Relaxed structures: InAs/GaAs0.0625Sb0.9375 on InAs0.3125P0.6875(001)

Each layer is strained to the substrate's lattice, and an alloy is one quasirandom cell.

Bulk InAs, strained in its (001) plane (InAs), relaxed in r2SCAN+rVV10:
{"group": "I-4m2", "cell": {"a": 4.206, "c": 6.243}, "sites": [["As", "2d", 0, 0.5, 0.75], ["In", "2a", 0, 0, 0]]}

Bulk GaAs0.0625Sb0.9375, strained in its (001) plane (GaAs0.0625Sb0.9375), relaxed in r2SCAN+rVV10:
{"group": "Pmm2", "cell": {"a": 8.412, "b": 8.412, "c": 12.396}, "sites": [["As", "1a", 0, 0, 0.1874], ["Ga", "2e", 0.239, 0, 0.0693], ["Ga", "2e", 0.25, 0, 0.5624], ["Ga", "2f", 0.2479, 0.5, 0.5605], ["Ga", "2f", 0.2498, 0.5, 0.0622], ["Ga", "2g", 0, 0.2388, 0.3057], ["Ga", "2g", 0, 0.25, 0.8127], ["Ga", "2h", 0.5, 0.2483, 0.8145], ["Ga", "2h", 0.5, 0.2498, 0.3128], ["Sb", "1a", 0, 0, 0.6875], ["Sb", "1b", 0, 0.5, 0.1873], ["Sb", "1b", 0, 0.5, 0.6876], ["Sb", "1c", 0.5, 0, 0.1878], ["Sb", "1c", 0.5, 0, 0.6875], ["Sb", "1d", 0.5, 0.5, 0.1875], ["Sb", "1d", 0.5, 0.5, 0.6873], ["Sb", "4i", 0.2476, 0.248, 0.4354], ["Sb", "4i", 0.2481, 0.2477, 0.9396]]}

A superlattice of the two layers (26 As, 24 Ga, 24 In and 22 Sb atoms), relaxed in r2SCAN:
96
Lattice="8.4117 0 0 0 8.4117 0 0 0 37.3247" pbc="T T T"
In -0.001 0 0.795
In 4.207 0 0.795
In 0.027 4.206 0.756
In 4.179 4.206 0.756
As 6.309 0 2.349
As 2.103 4.206 2.348
As 6.309 4.206 2.297
As 2.103 0 2.352
In 2.103 2.103 3.911
In 6.309 2.115 3.895
In 2.103 6.308 3.911
In 6.309 6.297 3.895
As 4.21 2.107 5.464
As 8.407 2.107 5.464
As 4.21 6.305 5.464
As 8.407 6.305 5.464
In 4.208 0 7.025
In 8.409 0 7.025
In -0.001 4.206 7.03
In 4.206 4.206 7.03
As 2.103 0 8.589
As 6.309 0 8.589
As 2.103 4.206 8.59
As 6.309 4.206 8.589
In 2.103 2.105 10.155
In 6.309 2.104 10.15
In 2.103 6.307 10.155
In 6.309 6.308 10.15
As 4.209 2.107 11.714
As 8.408 2.107 11.715
As 4.209 6.305 11.714
As 8.408 6.305 11.715
In 4.207 0 13.269
In 8.411 0 13.269
In 4.218 4.206 13.286
In 8.4 4.206 13.286
As 2.103 0 14.823
As 6.309 0 14.831
As 2.103 4.206 14.828
As 6.309 4.206 14.879
In 2.103 2.102 16.382
In 6.309 2.077 16.422
In 2.103 6.31 16.382
In 6.309 6.335 16.422
As 0.021 2.083 17.979
As 4.185 2.083 17.979
As 0.021 6.329 17.979
As 4.185 6.329 17.979
Ga 0.009 4.206 19.28
Ga 4.197 4.206 19.28
Ga 0.085 0 19.363
Ga 4.12 0 19.363
As 2.103 0 20.822
Sb 6.309 0 20.842
Sb 2.103 4.206 20.837
Sb 6.309 4.206 20.83
Ga 2.103 2.004 22.294
Ga 2.103 6.408 22.294
Ga 6.309 2.104 22.386
Ga 6.309 6.308 22.386
Sb 0.021 2.086 23.905
Sb 4.185 2.086 23.905
Sb 0.021 6.326 23.905
Sb 4.185 6.326 23.905
Ga 4.207 0 25.481
Ga 8.411 0 25.481
Ga 0.019 4.206 25.457
Ga 4.187 4.206 25.457
Sb 2.103 0 27.033
Sb 6.309 0 27.036
Sb 2.103 4.206 27.035
Sb 6.309 4.206 27.031
Ga 2.103 2.102 28.587
Ga 6.309 2.089 28.61
Ga 2.103 6.309 28.587
Ga 6.309 6.322 28.61
Sb 0.016 2.084 30.163
Sb 4.19 2.084 30.163
Sb 0.016 6.328 30.163
Sb 4.19 6.328 30.163
Ga 0.001 4.206 31.685
Ga 4.205 4.206 31.685
Ga 0.09 0 31.772
Ga 4.116 0 31.772
As 2.103 0 33.231
Sb 6.309 0 33.245
Sb 2.103 4.206 33.235
Sb 6.309 4.206 33.241
Ga 2.103 2.004 34.703
Ga 2.103 6.408 34.703
Ga 6.309 2.1 34.8
Ga 6.309 6.311 34.8
Sb 0.026 2.081 36.301
Sb 4.18 2.081 36.301
Sb 0.026 6.33 36.301
Sb 4.18 6.33 36.301
